Relaxed structures from a DFT study of Sn at the coincidence interface of Cu(111) with N-terminated wurtzite AlN(000-1)

They can include metastable forms and reference structures, such as a clean host or a free molecule. Learned potentials proposed many of the starting structures, and made any amorphous part.

A slab (Al36Cu87N36Sn, net moment 5.9 μB), relaxed in r2SCAN with the first 31 atoms held:
160
Lattice="8.849 2.1896 0 -6.3207 6.5687 0 0 0 35.87" pbc="T T F"
N 1.267 1.196 14.029
N 4.219 1.945 14.029
N 7.164 2.667 14.021
N -0.851 3.387 14.015
N 2.095 4.127 14.029
N 5.051 4.865 14.015
N -2.94 5.584 14.015
N -0.003 6.316 14.021
N 2.949 7.043 14.021
Al 0.829 2.896 14.648
Al 3.787 3.656 14.648
Al -3.355 7.284 14.648
Al -4.211 4.38 14.658
Al 6.729 4.367 14.658
Al -1.257 5.089 14.658
Al 1.676 5.836 14.672
Al -0.412 8.021 14.672
Al 2.525 8.737 14.672
Cu -0.004 0.984 17.049
Cu 6.314 3.134 16.995
Cu -1.249 3.168 16.955
Cu -2.552 5.348 16.955
Cu 0.017 5.346 16.995
Cu 2.546 5.334 17.049
Cu 5.061 5.319 16.955
Cu -5.071 5.355 16.995
Cu -1.282 7.519 17.049
Cu 1.263 7.531 16.978
Cu 2.513 0.97 17.111
Cu 3.792 3.136 17.111
Cu 1.276 3.161 17.111
N 0.842 2.909 6.503
N 4.634 6.559 6.502
N -0.423 8.018 6.501
N 3.791 3.639 6.73
N 6.74 4.369 6.729
N -1.265 5.099 6.729
N 1.685 5.829 6.728
N -3.372 7.289 6.729
N 2.527 8.749 6.728
Al 1.244 1.284 7.069
Al 4.289 1.914 7.069
Al 7.104 2.61 7.066
Al -0.767 3.373 7.068
Al 2.048 4.07 7.069
Al 5.035 4.934 7.067
Al -3.008 5.53 7.067
Al -0.02 6.394 7.066
Al 3.025 7.024 7.066
N 1.265 1.201 9.018
N 4.208 1.938 9.017
N 7.166 2.669 9.015
N -0.849 3.396 9.017
N 2.109 4.129 9.018
N 5.055 4.851 9.016
N -2.947 5.59 9.016
N 0.001 6.311 9.015
N 2.943 7.047 9.015
Al 0.842 2.909 9.585
Al 3.79 3.639 9.596
Al 6.74 4.368 9.592
Al -1.264 5.099 9.592
Al 1.684 5.829 9.595
Al 4.633 6.56 9.58
Al -3.372 7.289 9.596
Al -0.423 8.018 9.583
Al 2.527 8.748 9.595
N 0.842 2.907 11.512
N 3.789 3.64 11.519
N 6.737 4.367 11.512
N -1.263 5.097 11.512
N 1.685 5.829 11.515
N 4.634 6.562 11.505
N -3.37 7.29 11.519
N -0.423 8.017 11.508
N 2.526 8.749 11.515
Al 1.263 1.203 12.104
Al 4.216 1.938 12.104
Al 7.161 2.665 12.099
Al -0.847 3.392 12.094
Al 2.102 4.127 12.104
Al 5.054 4.86 12.094
Al -2.947 5.584 12.094
Al 0 6.315 12.099
Al 2.949 7.046 12.099
Cu -0.011 2.424 19.117
Cu 5.068 2.409 19.132
Cu 7.582 2.41 19.11
Cu -3.803 4.601 19.066
Cu -1.27 4.615 19.066
Cu 1.26 4.623 19.132
Cu 3.798 4.61 19.118
Cu 6.325 4.604 19.067
Cu -5.074 6.788 19.13
Cu -2.533 6.787 19.117
Cu 0.003 6.8 19.111
Cu 2.519 6.799 19.111
Cu 2.525 2.417 19.16
Cu -2.534 3.873 21.14
Cu -1.275 1.684 21.163
Cu 1.253 1.681 21.179
Cu 3.794 1.681 21.18
Cu 6.321 1.684 21.18
Cu -0.017 3.874 21.166
Cu 2.522 3.88 21.18
Cu 5.057 3.881 21.167
Cu -3.794 6.053 21.165
Cu -1.267 6.058 21.163
Cu 1.255 6.066 21.181
Cu 3.791 6.067 21.165
Cu 2.522 8.247 21.18
Cu -0.01 0.946 23.233
Cu 2.522 0.944 23.226
Cu -1.28 3.137 23.238
Cu 1.251 3.136 23.228
Cu 3.784 3.142 23.227
Cu 6.313 3.143 23.24
Cu -5.059 5.322 23.238
Cu -2.534 5.32 23.237
Cu -0.015 5.324 23.238
Cu 2.519 5.329 23.233
Cu 5.053 5.331 23.239
Cu -1.271 7.516 23.232
Cu 1.256 7.516 23.244
Cu -0.015 2.404 25.293
Cu 2.517 2.403 25.277
Cu 5.046 2.416 25.287
Cu 7.577 2.412 25.296
Cu -3.788 4.583 25.323
Cu -1.29 4.586 25.321
Cu 1.243 4.59 25.287
Cu 3.784 4.597 25.293
Cu 6.311 4.611 25.325
Cu -5.059 6.775 25.286
Cu -2.538 6.779 25.292
Cu -0.018 6.783 25.296
Cu 2.521 6.777 25.295
Cu 1.247 1.663 27.324
Cu 3.786 1.665 27.324
Cu 6.312 1.675 27.326
Cu 2.516 3.862 27.324
Cu 1.245 6.047 27.326
Cu 2.519 8.231 27.326
Cu -1.275 1.694 27.367
Cu -0.037 3.842 27.36
Cu 5.044 3.888 27.363
Cu -3.779 6.031 27.36
Cu -1.298 6.036 27.364
Cu 3.802 6.034 27.365
Sn -2.538 3.859 28.506
Cu 2.512 0.954 29.347
Cu 1.269 3.116 29.346
Cu 3.763 3.111 29.348
Cu 6.32 3.117 29.332
Cu -5.084 5.308 29.33
Cu -0.013 5.329 29.33
Cu 2.472 5.307 29.347
Cu -1.262 7.544 29.35
Cu 0.013 0.902 29.35
Cu 1.25 7.503 29.384

A slab (Al36Cu87N36Sn, net moment 5.9 μB), relaxed in r2SCAN with the first 31 atoms held:
160
Lattice="8.849 2.1896 0 -6.3207 6.5687 0 0 0 35.87" pbc="T T F"
N 1.267 1.196 14.029
N 4.219 1.945 14.029
N 7.164 2.667 14.021
N -0.851 3.387 14.015
N 2.095 4.127 14.029
N 5.051 4.865 14.015
N -2.94 5.584 14.015
N -0.003 6.316 14.021
N 2.949 7.043 14.021
Al 0.829 2.896 14.648
Al 3.787 3.656 14.648
Al -3.355 7.284 14.648
Al -4.211 4.38 14.658
Al 6.729 4.367 14.658
Al -1.257 5.089 14.658
Al 1.676 5.836 14.672
Al -0.412 8.021 14.672
Al 2.525 8.737 14.672
Cu -0.004 0.984 17.049
Cu 6.314 3.134 16.995
Cu -1.249 3.168 16.955
Cu -2.552 5.348 16.955
Cu 0.017 5.346 16.995
Cu 2.546 5.334 17.049
Cu 5.061 5.319 16.955
Cu -5.071 5.355 16.995
Cu -1.282 7.519 17.049
Cu 1.263 7.531 16.978
Cu 2.513 0.97 17.111
Cu 3.792 3.136 17.111
Cu 1.276 3.161 17.111
N 0.842 2.909 6.502
N 4.634 6.559 6.502
N -0.423 8.018 6.501
N 3.791 3.639 6.729
N 6.741 4.369 6.729
N -1.265 5.098 6.729
N 1.684 5.828 6.728
N -3.372 7.289 6.729
N 2.527 8.749 6.728
Al 1.244 1.284 7.069
Al 4.29 1.914 7.069
Al 7.104 2.61 7.067
Al -0.767 3.373 7.067
Al 2.047 4.07 7.069
Al 5.036 4.933 7.067
Al -3.008 5.53 7.067
Al -0.021 6.393 7.067
Al 3.025 7.023 7.067
N 1.265 1.201 9.018
N 4.208 1.938 9.017
N 7.166 2.669 9.015
N -0.848 3.396 9.016
N 2.109 4.129 9.018
N 5.055 4.851 9.016
N -2.947 5.59 9.016
N 0 6.311 9.015
N 2.943 7.047 9.015
Al 0.842 2.908 9.585
Al 3.79 3.639 9.596
Al 6.74 4.368 9.592
Al -1.264 5.098 9.592
Al 1.684 5.829 9.595
Al 4.634 6.56 9.58
Al -3.372 7.289 9.596
Al -0.423 8.018 9.583
Al 2.527 8.748 9.595
N 0.841 2.907 11.512
N 3.789 3.64 11.519
N 6.738 4.367 11.512
N -1.262 5.097 11.512
N 1.685 5.829 11.515
N 4.634 6.562 11.505
N -3.37 7.29 11.519
N -0.423 8.017 11.508
N 2.526 8.749 11.515
Al 1.263 1.203 12.104
Al 4.216 1.938 12.104
Al 7.161 2.665 12.1
Al -0.847 3.392 12.094
Al 2.102 4.127 12.104
Al 5.054 4.86 12.094
Al -2.947 5.584 12.094
Al -0.001 6.315 12.1
Al 2.949 7.046 12.099
Cu -0.008 2.424 19.119
Cu 5.068 2.41 19.131
Cu 7.581 2.411 19.11
Cu -3.802 4.605 19.065
Cu -1.267 4.619 19.066
Cu 1.263 4.626 19.129
Cu 3.8 4.614 19.118
Cu 6.328 4.606 19.063
Cu -5.074 6.791 19.132
Cu -2.532 6.789 19.12
Cu 0.004 6.8 19.11
Cu 2.519 6.804 19.106
Cu 2.526 2.419 19.16
Cu -2.532 3.878 21.132
Cu -1.274 1.685 21.159
Cu 1.257 1.681 21.185
Cu 3.795 1.682 21.187
Cu 6.318 1.68 21.179
Cu -0.009 3.88 21.16
Cu 2.527 3.886 21.178
Cu 5.057 3.882 21.161
Cu -3.796 6.059 21.167
Cu -1.265 6.062 21.165
Cu 1.26 6.071 21.179
Cu 3.787 6.077 21.162
Cu 2.518 8.25 21.181
Cu 2.523 0.949 23.245
Cu -0.01 0.952 23.235
Cu -1.27 3.146 23.217
Cu 1.261 3.147 23.225
Cu 3.79 3.149 23.23
Cu 6.313 3.144 23.226
Cu -5.064 5.336 23.247
Cu -2.535 5.329 23.233
Cu -0.009 5.332 23.236
Cu 2.523 5.34 23.235
Cu 5.052 5.343 23.215
Cu -1.271 7.516 23.247
Cu 1.253 7.519 23.248
Cu 0 2.416 25.278
Cu 2.526 2.414 25.29
Cu 5.051 2.413 25.29
Cu 7.577 2.408 25.296
Cu -3.803 4.602 25.314
Cu -1.273 4.6 25.303
Cu 1.254 4.604 25.295
Cu 3.788 4.612 25.281
Cu 6.315 4.61 25.269
Cu -5.067 6.787 25.312
Cu -2.54 6.775 25.314
Cu -0.02 6.778 25.314
Cu 2.511 6.789 25.306
Cu -1.268 1.689 27.314
Cu 1.259 1.673 27.333
Cu 3.792 1.662 27.333
Cu 6.318 1.671 27.336
Cu 2.521 3.882 27.327
Cu 5.057 3.877 27.314
Cu -2.54 3.893 27.369
Cu -0.011 3.892 27.363
Cu -3.8 6.038 27.423
Cu -1.288 6.033 27.426
Cu 1.228 6.055 27.377
Cu 3.778 6.087 27.364
Cu 2.549 8.233 27.378
Cu 0.011 0.966 29.349
Cu 2.542 1.022 29.333
Cu 2.507 5.332 29.32
Cu 4.998 5.283 29.339
Cu 1.256 7.548 29.328
Cu -1.269 7.608 29.34
Cu 1.297 3.146 29.375
Cu 6.323 3.139 29.387
Cu 3.777 3.16 29.382
Sn -1.28 3.339 29.732

A slab (Al36Cu87N36Sn, net moment 5.9 μB), relaxed in r2SCAN with the first 31 atoms held:
160
Lattice="8.849 2.1896 0 -6.3207 6.5687 0 0 0 35.87" pbc="T T F"
N 1.267 1.196 14.029
N 4.219 1.945 14.029
N 7.164 2.667 14.021
N -0.851 3.387 14.015
N 2.095 4.127 14.029
N 5.051 4.865 14.015
N -2.94 5.584 14.015
N -0.003 6.316 14.021
N 2.949 7.043 14.021
Al 0.829 2.896 14.648
Al 3.787 3.656 14.648
Al -3.355 7.284 14.648
Al -4.211 4.38 14.658
Al 6.729 4.367 14.658
Al -1.257 5.089 14.658
Al 1.676 5.836 14.672
Al -0.412 8.021 14.672
Al 2.525 8.737 14.672
Cu -0.004 0.984 17.049
Cu 6.314 3.134 16.995
Cu -1.249 3.168 16.955
Cu -2.552 5.348 16.955
Cu 0.017 5.346 16.995
Cu 2.546 5.334 17.049
Cu 5.061 5.319 16.955
Cu -5.071 5.355 16.995
Cu -1.282 7.519 17.049
Cu 1.263 7.531 16.978
Cu 2.513 0.97 17.111
Cu 3.792 3.136 17.111
Cu 1.276 3.161 17.111
N 0.842 2.909 6.502
N 4.634 6.559 6.502
N -0.424 8.018 6.501
N 3.791 3.639 6.729
N 6.741 4.369 6.729
N -1.265 5.099 6.729
N 1.684 5.828 6.728
N -3.372 7.289 6.729
N 2.527 8.748 6.729
Al 1.244 1.284 7.069
Al 4.29 1.914 7.069
Al 7.104 2.61 7.066
Al -0.767 3.373 7.067
Al 2.048 4.07 7.069
Al 5.036 4.933 7.067
Al -3.009 5.53 7.067
Al -0.021 6.393 7.066
Al 3.025 7.023 7.067
N 1.264 1.201 9.018
N 4.208 1.938 9.017
N 7.166 2.669 9.015
N -0.848 3.396 9.016
N 2.108 4.129 9.018
N 5.055 4.851 9.016
N -2.947 5.59 9.016
N 0 6.311 9.015
N 2.943 7.047 9.015
Al 0.842 2.908 9.585
Al 3.79 3.639 9.596
Al 6.74 4.368 9.592
Al -1.264 5.098 9.592
Al 1.684 5.829 9.594
Al 4.634 6.56 9.58
Al -3.372 7.289 9.596
Al -0.423 8.018 9.583
Al 2.527 8.748 9.595
N 0.841 2.907 11.512
N 3.789 3.64 11.519
N 6.738 4.367 11.512
N -1.263 5.097 11.512
N 1.685 5.829 11.515
N 4.634 6.562 11.505
N -3.37 7.29 11.519
N -0.423 8.017 11.508
N 2.526 8.749 11.515
Al 1.263 1.203 12.104
Al 4.216 1.938 12.104
Al 7.161 2.665 12.099
Al -0.847 3.392 12.094
Al 2.102 4.127 12.104
Al 5.054 4.86 12.094
Al -2.947 5.584 12.094
Al 0 6.315 12.099
Al 2.949 7.046 12.099
Cu -0.01 2.425 19.117
Cu 5.067 2.407 19.135
Cu 7.58 2.409 19.108
Cu -3.804 4.604 19.062
Cu -1.267 4.616 19.063
Cu 1.263 4.625 19.134
Cu 3.798 4.611 19.119
Cu 6.326 4.602 19.062
Cu -5.076 6.792 19.132
Cu -2.534 6.788 19.12
Cu 0.004 6.799 19.112
Cu 2.518 6.802 19.11
Cu 2.525 2.418 19.165
Cu -2.535 3.871 21.121
Cu -1.277 1.68 21.157
Cu 1.248 1.683 21.188
Cu 3.792 1.678 21.188
Cu 6.321 1.678 21.184
Cu -0.012 3.876 21.165
Cu 2.524 3.883 21.188
Cu 5.057 3.877 21.165
Cu -3.802 6.056 21.164
Cu -1.265 6.057 21.16
Cu 1.259 6.069 21.188
Cu 3.786 6.071 21.16
Cu 2.516 8.25 21.183
Cu -0.02 0.946 23.245
Cu 2.513 0.949 23.236
Cu -1.279 3.138 23.209
Cu 1.256 3.148 23.241
Cu 3.788 3.139 23.234
Cu 6.313 3.134 23.237
Cu -5.073 5.333 23.245
Cu -2.538 5.324 23.207
Cu -0.007 5.333 23.242
Cu 2.521 5.341 23.246
Cu 5.048 5.335 23.211
Cu -1.266 7.512 23.242
Cu 1.255 7.52 23.267
Cu -0.016 2.405 25.273
Cu 2.522 2.406 25.303
Cu 5.055 2.392 25.302
Cu 7.572 2.392 25.344
Cu -3.802 4.599 25.275
Cu -1.28 4.587 25.271
Cu 1.256 4.613 25.311
Cu 3.781 4.599 25.275
Cu 6.301 4.592 25.265
Cu -5.077 6.786 25.314
Cu -2.537 6.776 25.273
Cu -0.005 6.786 25.343
Cu 2.506 6.796 25.343
Cu 3.796 1.627 27.345
Cu -1.328 1.686 27.317
Cu 1.228 1.692 27.34
Cu -2.551 3.849 27.328
Cu 5.012 3.846 27.319
Cu -0.004 3.853 27.314
Cu 2.534 3.879 27.342
Cu -1.266 6 27.342
Cu -3.792 6.062 27.336
Cu 3.805 6.085 27.324
Cu 6.305 1.685 27.485
Cu 1.254 6.037 27.472
Cu 2.558 8.263 27.481
Cu -0.202 1.229 29.344
Cu 3.816 3.05 29.349
Cu 1.266 3.264 29.336
Cu -1.224 4.365 29.344
Cu 6.169 4.506 29.317
Cu -3.782 4.636 29.32
Cu 2.811 5.346 29.343
Cu 2.348 0.928 29.353
Cu 1.349 7.529 29.425
Sn -1.33 7.128 29.751

A slab (Al36Cu87N36Sn, net moment 5.9 μB), relaxed in r2SCAN with the first 31 atoms held:
160
Lattice="8.849 2.1896 0 -6.3207 6.5687 0 0 0 35.87" pbc="T T F"
N 1.267 1.196 14.029
N 4.219 1.945 14.029
N 7.164 2.667 14.021
N -0.851 3.387 14.015
N 2.095 4.127 14.029
N 5.051 4.865 14.015
N -2.94 5.584 14.015
N -0.003 6.316 14.021
N 2.949 7.043 14.021
Al 0.829 2.896 14.648
Al 3.787 3.656 14.648
Al -3.355 7.284 14.648
Al -4.211 4.38 14.658
Al 6.729 4.367 14.658
Al -1.257 5.089 14.658
Al 1.676 5.836 14.672
Al -0.412 8.021 14.672
Al 2.525 8.737 14.672
Cu -0.004 0.984 17.049
Cu 6.314 3.134 16.995
Cu -1.249 3.168 16.955
Cu -2.552 5.348 16.955
Cu 0.017 5.346 16.995
Cu 2.546 5.334 17.049
Cu 5.061 5.319 16.955
Cu -5.071 5.355 16.995
Cu -1.282 7.519 17.049
Cu 1.263 7.531 16.978
Cu 2.513 0.97 17.111
Cu 3.792 3.136 17.111
Cu 1.276 3.161 17.111
N 0.842 2.909 6.502
N 4.634 6.559 6.502
N -0.423 8.018 6.501
N 3.791 3.639 6.729
N 6.741 4.369 6.729
N -1.265 5.098 6.729
N 1.684 5.829 6.729
N -3.373 7.289 6.73
N 2.527 8.749 6.728
Al 1.244 1.285 7.069
Al 4.29 1.914 7.069
Al 7.104 2.61 7.066
Al -0.766 3.373 7.067
Al 2.047 4.07 7.069
Al 5.035 4.934 7.067
Al -3.009 5.53 7.067
Al -0.021 6.394 7.066
Al 3.026 7.023 7.066
N 1.265 1.201 9.018
N 4.208 1.938 9.017
N 7.166 2.669 9.015
N -0.848 3.396 9.016
N 2.109 4.129 9.018
N 5.055 4.851 9.016
N -2.947 5.59 9.016
N 0 6.311 9.015
N 2.943 7.047 9.015
Al 0.842 2.909 9.585
Al 3.79 3.639 9.596
Al 6.74 4.368 9.592
Al -1.264 5.098 9.592
Al 1.684 5.829 9.595
Al 4.633 6.56 9.58
Al -3.372 7.289 9.596
Al -0.423 8.018 9.583
Al 2.527 8.748 9.595
N 0.842 2.907 11.512
N 3.789 3.64 11.519
N 6.737 4.367 11.512
N -1.262 5.097 11.512
N 1.685 5.829 11.515
N 4.634 6.562 11.505
N -3.371 7.29 11.519
N -0.423 8.017 11.508
N 2.526 8.749 11.515
Al 1.263 1.204 12.104
Al 4.216 1.938 12.104
Al 7.161 2.665 12.099
Al -0.847 3.392 12.094
Al 2.102 4.127 12.104
Al 5.054 4.86 12.094
Al -2.947 5.584 12.094
Al -0.001 6.315 12.099
Al 2.949 7.046 12.099
Cu -0.011 2.422 19.117
Cu 5.066 2.407 19.135
Cu 7.58 2.407 19.107
Cu -3.805 4.603 19.064
Cu -1.268 4.616 19.058
Cu 1.263 4.625 19.133
Cu 3.797 4.612 19.123
Cu 6.324 4.601 19.064
Cu -5.076 6.791 19.133
Cu -2.535 6.789 19.119
Cu 0.004 6.798 19.108
Cu 2.52 6.801 19.112
Cu 2.523 2.421 19.165
Cu -2.533 3.875 21.121
Cu -1.278 1.675 21.154
Cu 1.251 1.682 21.189
Cu 3.785 1.682 21.188
Cu 6.32 1.678 21.18
Cu -0.012 3.872 21.156
Cu 2.521 3.887 21.195
Cu 5.054 3.877 21.166
Cu -3.801 6.06 21.168
Cu -1.265 6.058 21.153
Cu 1.26 6.07 21.181
Cu 3.788 6.074 21.171
Cu 2.519 8.25 21.185
Cu -0.016 0.947 23.246
Cu -1.28 3.126 23.202
Cu 1.252 3.142 23.24
Cu 3.782 3.148 23.245
Cu 6.307 3.137 23.235
Cu -2.536 5.328 23.209
Cu -0.006 5.318 23.214
Cu 5.057 5.34 23.215
Cu -1.279 7.52 23.222
Cu 2.509 0.951 23.258
Cu -5.069 5.341 23.258
Cu 2.523 5.349 23.255
Cu 1.26 7.519 23.252
Cu -1.269 4.558 25.248
Cu -0.013 6.748 25.245
Cu -0.016 2.395 25.29
Cu 2.513 2.417 25.321
Cu 5.038 2.408 25.3
Cu 7.57 2.388 25.314
Cu -3.791 4.62 25.28
Cu 1.267 4.612 25.297
Cu 3.802 4.633 25.288
Cu 6.305 4.587 25.284
Cu -2.534 6.786 25.284
Cu -5.098 6.787 25.353
Cu 2.49 6.807 25.369
Cu -1.336 1.631 27.338
Cu 0.081 3.831 27.317
Cu -2.522 3.85 27.335
Cu 2.603 3.957 27.309
Cu -1.241 5.93 27.266
Cu -3.812 6.116 27.341
Cu 3.812 6.188 27.331
Cu -0.033 8.092 27.261
Cu 3.793 1.644 27.359
Cu 1.248 1.709 27.386
Cu 5.048 3.854 27.387
Cu 2.491 8.295 27.63
Sn 1.181 6.123 28.813
Cu 2.425 1.016 29.373
Cu -0.198 1.89 29.394
Cu 6.768 2.37 29.365
Cu 1.667 3.432 29.412
Cu -0.953 4.374 29.388
Cu 6.154 4.719 29.431
Cu -3.348 4.966 29.364
Cu 3.679 5.101 29.392
Cu -1.483 6.961 29.373
Cu 4.251 2.782 29.472

A slab (Al36Cu87N36Sn, net moment 5.9 μB), relaxed in r2SCAN with the first 31 atoms held:
160
Lattice="8.849 2.1896 0 -6.3207 6.5687 0 0 0 35.87" pbc="T T F"
N 1.267 1.196 14.029
N 4.219 1.945 14.029
N 7.164 2.667 14.021
N -0.851 3.387 14.015
N 2.095 4.127 14.029
N 5.051 4.865 14.015
N -2.94 5.584 14.015
N -0.003 6.316 14.021
N 2.949 7.043 14.021
Al 0.829 2.896 14.648
Al 3.787 3.656 14.648
Al -3.355 7.284 14.648
Al -4.211 4.38 14.658
Al 6.729 4.367 14.658
Al -1.257 5.089 14.658
Al 1.676 5.836 14.672
Al -0.412 8.021 14.672
Al 2.525 8.737 14.672
Cu -0.004 0.984 17.049
Cu 6.314 3.134 16.995
Cu -1.249 3.168 16.955
Cu -2.552 5.348 16.955
Cu 0.017 5.346 16.995
Cu 2.546 5.334 17.049
Cu 5.061 5.319 16.955
Cu -5.071 5.355 16.995
Cu -1.282 7.519 17.049
Cu 1.263 7.531 16.978
Cu 2.513 0.97 17.111
Cu 3.792 3.136 17.111
Cu 1.276 3.161 17.111
N 0.842 2.909 6.502
N 4.634 6.559 6.502
N -0.423 8.018 6.501
N 3.791 3.639 6.729
N 6.741 4.369 6.729
N -1.265 5.098 6.729
N 1.684 5.828 6.728
N -3.372 7.289 6.729
N 2.527 8.749 6.728
Al 1.244 1.284 7.069
Al 4.29 1.914 7.068
Al 7.104 2.61 7.066
Al -0.767 3.373 7.067
Al 2.048 4.07 7.069
Al 5.036 4.933 7.067
Al -3.008 5.53 7.067
Al -0.02 6.393 7.066
Al 3.025 7.023 7.066
N 1.265 1.201 9.017
N 4.208 1.938 9.017
N 7.166 2.669 9.015
N -0.848 3.396 9.016
N 2.109 4.129 9.017
N 5.055 4.851 9.016
N -2.946 5.59 9.016
N 0.001 6.311 9.015
N 2.943 7.047 9.015
Al 0.842 2.908 9.585
Al 3.79 3.639 9.596
Al 6.74 4.368 9.592
Al -1.264 5.098 9.592
Al 1.685 5.829 9.594
Al 4.634 6.56 9.58
Al -3.372 7.289 9.596
Al -0.423 8.018 9.583
Al 2.527 8.748 9.594
N 0.842 2.907 11.512
N 3.789 3.64 11.519
N 6.738 4.367 11.512
N -1.262 5.097 11.512
N 1.685 5.829 11.515
N 4.634 6.562 11.505
N -3.37 7.29 11.519
N -0.423 8.017 11.508
N 2.526 8.749 11.515
Al 1.263 1.203 12.104
Al 4.216 1.938 12.104
Al 7.161 2.665 12.099
Al -0.847 3.392 12.094
Al 2.102 4.127 12.104
Al 5.054 4.86 12.094
Al -2.947 5.584 12.094
Al 0 6.315 12.099
Al 2.949 7.046 12.1
Cu -0.008 2.421 19.122
Cu 5.07 2.404 19.132
Cu 7.583 2.409 19.107
Cu -3.801 4.598 19.062
Cu -1.267 4.612 19.065
Cu 1.264 4.622 19.134
Cu 3.8 4.606 19.119
Cu 6.327 4.601 19.066
Cu -5.072 6.786 19.132
Cu -2.531 6.784 19.118
Cu 0.006 6.797 19.109
Cu 2.522 6.798 19.111
Cu 2.528 2.414 19.161
Cu -2.53 3.868 21.136
Cu -1.275 1.677 21.166
Cu 1.255 1.675 21.184
Cu 3.799 1.67 21.182
Cu 6.326 1.676 21.182
Cu -0.008 3.872 21.169
Cu 2.525 3.874 21.185
Cu 5.06 3.87 21.163
Cu -3.792 6.046 21.163
Cu -1.26 6.052 21.16
Cu 1.263 6.067 21.184
Cu 3.793 6.062 21.16
Cu 2.521 8.246 21.178
Cu -0.01 0.945 23.243
Cu 2.525 0.933 23.227
Cu -1.272 3.134 23.233
Cu 1.255 3.132 23.24
Cu 3.792 3.125 23.226
Cu 6.314 3.134 23.245
Cu -5.061 5.32 23.229
Cu -2.526 5.316 23.227
Cu -0.002 5.324 23.242
Cu 2.526 5.324 23.236
Cu 5.056 5.318 23.221
Cu -1.261 7.504 23.237
Cu 1.263 7.516 23.256
Cu -0.014 2.403 25.31
Cu 2.521 2.386 25.282
Cu 5.052 2.39 25.301
Cu 7.577 2.409 25.321
Cu -3.795 4.577 25.274
Cu -1.259 4.588 25.314
Cu 1.254 4.584 25.305
Cu 3.789 4.57 25.28
Cu 6.322 4.585 25.306
Cu -5.065 6.771 25.291
Cu -2.53 6.772 25.286
Cu 0.001 6.783 25.317
Cu 2.522 6.768 25.301
Cu 1.247 1.666 27.341
Cu 3.789 1.66 27.339
Cu 2.511 3.841 27.334
Cu -3.794 6.031 27.317
Cu 3.79 6.021 27.314
Cu 2.514 8.22 27.34
Cu -1.279 1.68 27.43
Cu 6.324 1.69 27.399
Cu -2.504 3.838 27.352
Cu 5.082 3.842 27.354
Cu -0.023 3.854 27.43
Cu -1.243 6.031 27.364
Cu 1.236 6.017 27.38
Cu 3.832 3.108 29.347
Cu -2.555 5.313 29.315
Cu 5.042 5.329 29.307
Cu -1.262 7.484 29.331
Cu 1.281 7.477 29.34
Cu 0.058 0.834 29.361
Cu 2.572 0.892 29.396
Cu -5.046 5.278 29.379
Cu 2.572 5.323 29.376
Sn 1.168 3.162 29.773
